Relaxed surfaces of Y2Ge2O7 (P41212)

Miller indices refer to the conventional cell with roughly a = 6.8 Å, c = 12.4 Å. A slab's termination, or an adsorbate's site, needn't be the most stable one. Unless it was free, the lattice is the bulk crystal's, which may come from another functional.

A (001) slab (8 Ge, 28 O and 8 Y atoms), relaxed in r2SCAN:
44
Lattice="6.8143 0 0 0 6.8143 0 0 0 27.9584" pbc="T T F"
O 3.302 3.771 7.478
Y 3.13 5.809 8.114
Ge 2.82 2.51 8.534
O 3.828 1.067 8.554
O 1.186 2.095 8.806
O 1.5 5.62 9.321
O 4.504 5.52 9.756
O 3.105 3.068 10.345
O 5.624 2.868 10.686
Y 4.555 0.793 10.795
Ge 4.466 4.131 10.803
Ge 1.169 6.119 10.945
O 6.647 0.409 11.044
Y 0.918 2.494 10.961
O 2.386 0.49 11.557
O 1.026 4.642 11.865
O 4.435 4.952 12.344
O 4.679 0.964 13.097
O 0.488 2.259 13.306
Y 2.538 0.97 13.874
Ge 6.182 1.052 13.946
O 2.901 3.158 13.869
Ge 4.04 4.459 14.012
Y 0.869 4.377 14.084
O 0.506 6.565 14.089
O 2.92 5.666 14.652
O 5.543 4.371 14.861
O 5.786 1.545 15.615
O 2.381 1.235 16.094
O 1.021 3.897 16.402
O 3.574 3.816 16.914
Ge 2.238 2.712 17.013
Y 2.489 5.901 16.998
Ge 5.755 0.724 17.156
Y 5.666 4.2 17.163
O 4.598 6.275 17.272
O 0.302 6.475 17.613
O 5.717 2.113 18.202
O 1.907 2.213 18.637
O 2.221 5.502 19.153
O 6.393 4.474 19.404
Ge 0.587 5.917 19.424
Y 0.277 2.402 19.844
O 0.105 0.364 20.48

A (101) slab (16 Ge, 56 O and 16 Y atoms), relaxed in r2SCAN:
88
Lattice="6.8143 0 0 0 14.1578 0 0 0 27.6357" pbc="T T F"
O 2.423 2.161 7.769
O 5.415 1.378 8.119
O 3.961 8.866 8.455
Ge 3.856 1.85 8.709
O 4.791 12.099 8.708
Y 0.64 1.377 8.822
O 3.122 5.501 8.853
O 0.635 12.876 9.025
Y 1.1 5.561 9.246
Y 2.804 12.498 9.151
O 5.763 5.983 9.316
O 1.184 7.827 9.342
Ge 2.735 8.618 9.638
O 3.047 0.527 9.69
Y 5.705 8.313 9.693
Ge 4.414 4.943 9.823
Ge 6.108 12.039 9.795
O 4.351 3.161 9.852
O 0.718 3.469 9.937
O 2.284 10.278 10.249
O 6.163 10.391 10.479
O 0.49 0.942 10.926
O 3.763 7.893 10.88
O 2.778 12.551 11.282
O 5.81 12.759 11.444
O 4.37 5.099 11.58
O 1.135 5.488 11.582
Ge 0.898 3.639 11.664
Ge 2.453 10.965 11.899
Ge 6.133 0.249 12.007
Y 2.545 0.453 11.97
O 6.308 8.012 11.961
O 4.658 1.108 12.297
O 2.264 2.755 12.32
Ge 0.605 6.826 12.721
Y 4.233 6.929 12.821
Y 5.879 10.271 12.791
O 6.552 3.242 12.874
Y 4.343 3.292 12.935
O 3.644 10.181 12.869
O 1.127 11.056 13.027
O 2.067 7.537 13.333
O 0.404 0.248 13.402
O 6.248 6.118 13.769
O 2.841 13.439 13.866
O 3.812 5.15 14.234
O 5.474 12.02 14.303
O 4.534 8.5 14.608
Y 0.936 2.107 14.701
O 3.145 2.156 14.762
Y 2.471 9.285 14.844
O 0.237 9.375 14.767
Y 0.826 12.627 14.815
Ge 4.012 12.73 14.915
O 5.671 2.643 15.315
O 1.25 4.29 15.338
Ge 2.725 5.15 15.628
Y 5.952 4.946 15.665
Ge 5.86 8.592 15.737
O 2.901 11.544 15.674
Ge 4.306 1.76 15.971
O 0.963 0.3 16.056
O 4.542 14.068 16.054
O 2.403 6.797 16.191
O 6.185 7.005 16.354
O 3.897 4.456 16.71
O 0.356 11.663 16.756
O 2.756 9.165 17.157
O 5.692 9.278 17.387
O 4.125 1.929 17.699
Ge 1.007 0.455 17.813
O 0.944 2.237 17.783
Ge 2.701 7.517 17.841
O 6.454 4.871 17.946
Y 2.298 11.243 17.943
Ge 6.142 10.938 17.998
O 4.591 11.729 18.294
O 2.356 13.574 18.32
Y 4.507 13.995 18.39
Y 6.211 7.058 18.485
O 4.043 6.68 18.611
Y 4.048 4.021 18.814
O 6.529 14.055 18.783
Ge 0.449 3.548 18.927
O 1.384 7.457 18.927
O 0.554 10.69 19.181
O 2.008 4.02 19.517
O 5.83 3.237 19.867

A (201) slab (32 Ge, 112 O and 32 Y atoms), relaxed in r2SCAN:
176
Lattice="6.8143 0 0 0 25.7386 0 0 0 28.3096" pbc="T T F"
O 4.06 10.165 7.659
O 0.869 20.942 7.941
O 0.687 17.651 7.965
O 6.225 23.561 8.066
O 2.6 3.767 8.199
Y 5.903 0.117 8.362
O 1.068 1.028 8.602
O 1.252 9.266 8.645
Ge 0.945 19.38 8.636
O 4.004 21.068 8.557
O 5.394 2.383 8.656
O 6.109 15.294 8.691
O 3.923 25.191 8.672
O 3.264 6.981 8.756
Ge 2.782 10.131 8.821
Ge 0.518 22.508 8.902
Y 5.758 9.798 8.954
Y 1.239 7.058 9.066
O 5.884 7.55 9.114
O 2.04 11.767 9.064
Ge 3.963 3.294 9.15
Ge 6.254 17.077 9.215
Y 0.812 3.015 9.285
O 3.402 14.289 9.344
O 4.545 17.402 9.256
Y 4.232 23.032 9.294
Y 2.569 16.603 9.35
O 1.96 23.315 9.404
O 5.719 12.472 9.534
Ge 5.211 14.109 9.589
O 4.874 4.766 9.732
Ge 4.576 6.506 9.743
O 2.3 18.876 9.652
O 6.482 19.018 9.806
Y 2.246 25.593 10.003
Y 4.382 19.822 10.057
O 0.925 5.213 10.2
O 3.821 9.7 10.204
Ge 2.513 12.917 10.25
O 6.348 21.933 10.246
O 3.074 2.357 10.422
O 6.585 25.309 10.417
O 0.556 16.716 10.567
O 6.35 9.944 11.195
O 3.94 24.517 11.264
O 1.212 7.486 11.432
O 3.663 12.413 11.432
O 1.174 13.314 11.354
O 5.406 14.555 11.427
O 2.823 15.976 11.41
O 4.079 21.689 11.375
O 0.48 2.734 11.502
O 4.405 6.921 11.46
Ge 5.48 25.138 11.729
Y 5.85 12.068 11.781
Y 1.216 18.791 11.78
Ge 0.989 5.697 11.855
O 3.41 18.77 12.08
Ge 0.62 8.98 12.275
Y 4.195 8.983 12.311
O 1.495 20.862 12.277
O 2.059 0.407 12.371
Y 0.799 15.386 12.411
Ge 4.105 15.392 12.429
Y 6.265 21.807 12.426
O 2.096 9.848 12.542
O 5.997 19.467 12.509
Y 2.603 2.528 12.595
Ge 2.855 21.918 12.588
O 5.338 0.868 12.728
Ge 6.112 2.463 12.745
O 2.287 4.91 12.747
O 1.838 23.344 12.778
O 4.672 3.441 12.866
O 6.014 23.926 12.903
O 5.143 16.691 13.031
O 6.592 5.549 13.062
Ge 4.719 18.468 13.147
Y 4.396 5.6 13.331
Y 2.399 11.966 13.299
O 4.519 11.051 13.437
O 6.267 8.573 13.478
O 3.223 14.388 13.53
O 1.129 17.358 13.469
Ge 2.284 24.889 13.515
O 0.205 11.624 13.666
O 3.785 21.696 14.045
O 3.751 7.715 14.149
O 0.344 2.734 14.161
O 0.378 14.492 14.264
O 3.613 24.563 14.644
O 2.86 1.876 14.831
Ge 5.692 11.299 14.795
O 4.536 18.83 14.841
O 6.63 21.8 14.779
O 1.112 25.137 14.873
Y 0.989 4.849 14.979
Y 5.806 24.222 15.01
O 3.185 4.899 15.247
Ge 1.312 17.72 15.163
O 1.736 19.496 15.279
O 1.265 7.008 15.444
O 2.606 12.262 15.406
O 5.245 12.844 15.531
O 5.695 5.539 15.563
Ge 2.705 7.986 15.565
O 1.931 9.581 15.581
Y 6.01 7.921 15.715
Ge 6.263 14.269 15.722
O 5.503 0.601 15.768
O 2.59 16.721 15.8
O 5.466 10.042 15.939
Y 2.858 14.381 15.883
Ge 0.698 20.796 15.88
Y 4.207 20.802 15.899
Y 0.788 1.466 15.998
Ge 4.028 1.469 16.035
O 4.902 15.326 16.033
O 0.003 17.418 16.23
Ge 4.396 4.752 16.454
Y 4.623 17.396 16.529
Y 2.443 24.12 16.529
Ge 2.073 11.05 16.58
O 0.997 3.528 16.85
O 3.887 7.715 16.808
O 4.619 2.963 16.878
O 0.672 14.499 16.935
O 6.23 20.211 16.899
O 1.999 21.633 16.882
O 0.255 23.774 16.878
O 0.533 11.67 17.045
O 4.581 22.874 16.956
O 2.942 0.505 17.115
O 3.963 19.472 17.742
O 6.482 8.092 17.887
O 3.178 10.878 17.892
O 0.414 0.749 18.105
O 4.332 5.236 18.11
O 2.941 14.254 18.064
Ge 5.92 23.27 18.06
Y 5.653 10.594 18.307
Y 0.975 16.366 18.253
O 3.075 17.169 18.504
Ge 1.169 3.943 18.567
O 1.467 5.683 18.578
O 5.707 17.311 18.657
Ge 1.804 22.079 18.721
O 2.312 23.716 18.776
O 5.367 12.872 18.906
Y 4.219 7.434 19.025
Y 0.825 13.155 19.016
Y 5.976 19.585 18.959
O 6.809 21.898 18.965
O 1.138 18.785 19.053
Ge 2.847 19.111 19.094
O 2.477 2.899 19.195
Y 4.647 3.39 19.244
Ge 0.556 7.155 19.16
O 5.447 24.42 19.245
Y 2.351 0.65 19.356
Ge 3.925 13.679 19.408
Ge 6.19 0.318 19.488
O 6.672 3.468 19.553
O 0.516 10.997 19.638
O 2.702 20.894 19.619
O 4.66 1.183 19.664
O 1.987 8.066 19.654
O 4.475 9.421 19.707
Ge 4.352 16.807 19.673
O 0.597 15.119 19.753
Y 2.495 10.332 19.947
O 6.007 6.682 20.111
O 2.818 12.627 20.244
O 4.094 18.536 20.345
O 4.276 15.245 20.368
O 0.653 0.284 20.651
